Relaxed structures from a DFT study of TiI4 adsorbed on amorphous HfO2 with 6.7 OH per nm²

They can include metastable forms and reference structures, such as a clean host or a free molecule. Learned potentials proposed many of the starting structures, and made any amorphous part.

A slab (H14Hf28I4O63Ti), relaxed in r2SCAN+rVV10 with the first 49 atoms held:
110
Lattice="11.0452 0 0 -0.3012 10.8186 0 0 0 34" pbc="T T F"
H 3.936 6.808 5
O 4.146 7.473 5.655
H 0.503 1.544 6.021
H 2.618 3.776 6.006
O 1.034 0.885 6.479
O 1.971 3.436 6.627
H 6.892 8.544 6.691
O 1.544 9.102 6.869
O 9.528 8.735 7.066
Hf 3.057 7.979 7.209
H 4.377 10.627 7.22
O 2.018 6.307 7.3
O 4.565 9.685 7.311
O 6.901 8.257 7.61
Hf -0.088 9.996 7.559
O 10.165 4.413 7.75
Hf 2.333 1.742 7.914
O 4.261 1.958 7.916
Hf 1.026 4.792 7.981
H 6.879 6.044 7.958
O 9.872 0.572 8.287
O 6.962 5.309 8.578
O 7.571 2.533 8.751
Hf 8.725 8.243 8.782
O 1.72 0.124 8.932
Hf 5.617 9.168 9.042
O 1.548 3.061 9.13
Hf 8.717 4.309 9.109
O 3.958 7.954 9.117
Hf 5.618 2.347 9.356
O 9.403 6.454 9.389
O 10.53 9.066 9.431
O 5.564 0.263 9.567
Hf 8.797 1.012 9.78
O 7.66 9.826 9.836
O 0.983 5.385 9.872
O 5.046 4.194 9.951
O 6.887 7.56 9.973
O 9.74 2.813 10.215
Hf 6.206 5.764 10.69
O 1.466 8.172 10.661
Hf 0.733 10.249 10.7
Hf -0.152 6.857 10.828
Hf 0.517 3.438 10.92
O 7.726 4.499 10.956
O 4.279 2.079 11.061
O 6.846 1.814 11.203
Hf 3.387 7.977 11.179
O 5.192 9.052 11.168
O 9.955 0.173 11.26
O 0.98 1.48 11.335
O 4.178 6.119 11.331
Hf 5.165 0.304 11.645
O 10.3 5.042 11.588
O 2.798 10.185 11.554
Hf 4.019 3.996 11.762
O 9.4 8.115 11.811
Hf 7.383 8.689 11.767
O 2.08 3.888 12.161
O 6.778 6.854 12.477
O 6.697 10.452 12.519
Hf 7.485 3.117 12.595
O 5.778 4.253 12.575
O 0.449 9.915 12.73
O 0.405 6.872 12.906
Hf 10.78 1.065 12.983
O -0.082 3.155 13.213
O 3.022 8.129 13.248
O 8.85 1.723 13.288
O 4.436 0.181 13.537
Hf 10.245 5.154 13.573
O 8.287 4.715 13.724
H 5.772 4.852 13.822
Hf 10.156 8.612 13.77
Hf 2.254 10.11 13.761
O 7.885 8.734 13.909
O 6.521 1.871 14.029
O 3.206 5.245 13.987
O 1.558 1.243 14.058
Hf 7.902 0.144 14.182
O 3.889 2.91 14.219
Hf 1.847 3.329 14.151
Hf 7.459 6.603 14.373
Hf 1.919 6.831 14.375
O 9.607 10.521 14.376
O 9.482 6.84 14.563
O 0.77 5.049 14.81
O 5.855 5.303 14.757
O 0.99 8.638 14.856
Hf 4.903 1.409 15.085
Hf 4.181 4.752 15.721
O 3.108 10.763 15.682
O 6.576 0.09 15.811
H 6.205 8.455 15.84
O 6.386 7.514 15.965
O 2.431 3.584 16.221
O 2.992 6.495 16.16
O 5.16 2.964 16.532
H 2.648 10.637 16.517
H 1.75 4.071 16.7
H 6.316 10.438 16.657
H 6.038 3.157 16.895
H 3.201 7.084 16.903
I 8.323 5.009 17.143
O 5.112 5.602 17.493
Ti 6.499 7.02 17.931
I 8.487 8.851 18.075
H 5.094 5.011 18.258
I 4.51 8.873 18.356
I 6.568 6.25 20.442

A slab (H14Hf28I4O63Ti), relaxed in r2SCAN+rVV10 with the first 49 atoms held:
110
Lattice="11.0452 0 0 -0.3012 10.8186 0 0 0 34" pbc="T T F"
H 3.936 6.808 5
O 4.146 7.473 5.655
H 0.503 1.544 6.021
H 2.618 3.776 6.006
O 1.034 0.885 6.479
O 1.971 3.436 6.627
H 6.892 8.544 6.691
O 1.544 9.102 6.869
O 9.528 8.735 7.066
Hf 3.057 7.979 7.209
H 4.377 10.627 7.22
O 2.018 6.307 7.3
O 4.565 9.685 7.311
O 6.901 8.257 7.61
Hf -0.088 9.996 7.559
O 10.165 4.413 7.75
Hf 2.333 1.742 7.914
O 4.261 1.958 7.916
Hf 1.026 4.792 7.981
H 6.879 6.044 7.958
O 9.872 0.572 8.287
O 6.962 5.309 8.578
O 7.571 2.533 8.751
Hf 8.725 8.243 8.782
O 1.72 0.124 8.932
Hf 5.617 9.168 9.042
O 1.548 3.061 9.13
Hf 8.717 4.309 9.109
O 3.958 7.954 9.117
Hf 5.618 2.347 9.356
O 9.403 6.454 9.389
O 10.53 9.066 9.431
O 5.564 0.263 9.567
Hf 8.797 1.012 9.78
O 7.66 9.826 9.836
O 0.983 5.385 9.872
O 5.046 4.194 9.951
O 6.887 7.56 9.973
O 9.74 2.813 10.215
Hf 6.206 5.764 10.69
O 1.466 8.172 10.661
Hf 0.733 10.249 10.7
Hf -0.152 6.857 10.828
Hf 0.517 3.438 10.92
O 7.726 4.499 10.956
O 4.279 2.079 11.061
O 6.846 1.814 11.203
Hf 3.387 7.977 11.179
O 5.192 9.052 11.168
O 9.958 0.169 11.236
O 1 1.487 11.337
O 4.151 6.133 11.385
O 2.785 10.19 11.528
Hf 5.194 0.31 11.64
O 10.296 5.089 11.655
Hf 4.017 3.924 11.773
O 9.445 8.085 11.823
Hf 7.39 8.717 11.774
O 2.066 4.041 12.189
O 5.787 4.376 12.536
O 6.766 6.913 12.487
Hf 7.435 3.163 12.602
O 6.673 10.467 12.555
O 0.42 9.906 12.7
Hf 10.716 1.054 12.948
O -0.051 3.163 13.106
O 0.472 6.806 13.149
O 8.823 1.765 13.222
O 3.043 8.216 13.268
O 4.354 0.356 13.464
Hf 10.196 5.13 13.648
Hf 2.24 10.213 13.691
O 3.87 3.06 13.782
O 8.276 4.752 13.762
Hf 10.135 8.616 13.774
H 5.724 4.946 13.879
O 7.939 8.768 13.852
O 1.513 1.2 14.046
O 6.483 1.969 14.027
Hf 1.825 3.217 14.106
Hf 7.849 0.255 14.225
O 9.575 10.537 14.319
Hf 7.381 6.761 14.421
O 9.439 6.844 14.629
Hf 2.019 7.162 14.582
O 2.371 5.133 14.739
O 5.738 5.449 14.773
O 0.977 8.849 14.89
Hf 4.753 1.573 15.039
O 0.011 4.137 15.392
O 6.28 0.055 15.611
O 3.117 10.753 15.638
H 4.57 7.489 15.691
O 3.731 6.985 15.752
O 6.368 7.888 15.814
Hf 4.099 4.813 15.855
H 5.781 9.968 15.905
O 2.943 2.839 15.986
O 5.412 3.145 16.282
H 6.358 3.341 16.343
H 2.512 10.744 16.386
H 6.371 7.598 16.732
I 9.025 1.786 16.871
H 2.538 2.687 16.857
Ti 10.453 4.159 17.036
I 0.629 6.653 17.412
I 8.093 5.38 17.529
O 4.037 5.099 17.763
H 3.524 5.793 18.186
I 0.963 3.074 18.865

A slab (H14Hf28O63), relaxed in r2SCAN+rVV10 with the first 49 atoms held:
105
Lattice="11.0452 0 0 -0.3012 10.8186 0 0 0 30" pbc="T T F"
H 3.936 6.808 5
O 4.146 7.473 5.655
H 0.503 1.544 6.021
H 2.618 3.776 6.006
O 1.034 0.885 6.479
O 1.971 3.436 6.627
H 6.892 8.544 6.691
O 1.544 9.102 6.869
O 9.528 8.735 7.066
Hf 3.057 7.979 7.209
H 4.377 10.627 7.22
O 2.018 6.307 7.3
O 4.565 9.685 7.311
O 6.901 8.257 7.61
Hf -0.088 9.996 7.559
O 10.165 4.413 7.75
Hf 2.333 1.742 7.914
O 4.261 1.958 7.916
Hf 1.026 4.792 7.981
H 6.879 6.044 7.958
O 9.872 0.572 8.287
O 6.962 5.309 8.578
O 7.571 2.533 8.751
Hf 8.725 8.243 8.782
O 1.72 0.124 8.932
Hf 5.617 9.168 9.042
O 1.548 3.061 9.13
Hf 8.717 4.309 9.109
O 3.958 7.954 9.117
Hf 5.618 2.347 9.356
O 9.403 6.454 9.389
O 10.53 9.066 9.431
O 5.564 0.263 9.567
Hf 8.797 1.012 9.78
O 7.66 9.826 9.836
O 0.983 5.385 9.872
O 5.046 4.194 9.951
O 6.887 7.56 9.973
O 9.74 2.813 10.215
Hf 6.206 5.764 10.69
O 1.466 8.172 10.661
Hf 0.733 10.249 10.7
Hf -0.152 6.857 10.828
Hf 0.517 3.438 10.92
O 7.726 4.499 10.956
O 4.279 2.079 11.061
O 6.846 1.814 11.203
Hf 3.387 7.977 11.179
O 5.192 9.052 11.168
O 9.97 0.178 11.259
O 1 1.492 11.354
O 4.181 6.127 11.351
Hf 5.159 0.3 11.633
O 10.287 5.045 11.602
O 2.786 10.191 11.56
Hf 7.382 8.687 11.749
Hf 4.044 3.953 11.822
O 9.412 8.106 11.803
O 2.071 4.015 12.138
O 6.762 6.888 12.47
O 6.708 10.465 12.477
Hf 7.482 3.157 12.586
O 5.81 4.327 12.62
O 0.446 9.917 12.731
O 0.401 6.868 12.92
Hf 10.78 1.069 12.992
O -0.055 3.159 13.2
O 3.003 8.114 13.245
O 8.854 1.751 13.282
O 4.481 0.058 13.54
Hf 10.255 5.152 13.59
Hf 10.157 8.621 13.75
O 3.861 2.779 13.783
O 8.307 4.707 13.844
Hf 2.251 10.089 13.758
O 7.925 8.762 13.865
O 6.527 1.899 14.021
H 5.751 4.973 13.954
Hf 7.877 0.162 14.137
O 1.543 1.232 14.089
Hf 1.878 3.339 14.088
O 3.207 5.222 14.13
Hf 7.488 6.688 14.393
Hf 1.917 6.822 14.377
O 9.6 10.533 14.393
O 9.514 6.85 14.621
O 0.774 5.011 14.841
Hf 4.819 1.472 14.945
O 5.855 5.433 14.869
O 0.984 8.647 14.86
O 6.483 0.047 15.707
O 3.091 10.808 15.698
Hf 4.202 4.894 15.919
O 2.699 3.34 16.102
H 5.948 10.004 16.076
O 2.989 6.668 16.168
O 6.969 7.412 16.18
O 5.307 3.057 16.328
H 6.258 3.213 16.318
H 2.74 0.144 16.387
H 7.564 7.974 16.68
H 2.126 3.434 16.869
H 3.037 7.083 17.032
O 4.404 5.4 17.833
H 4.994 4.909 18.409
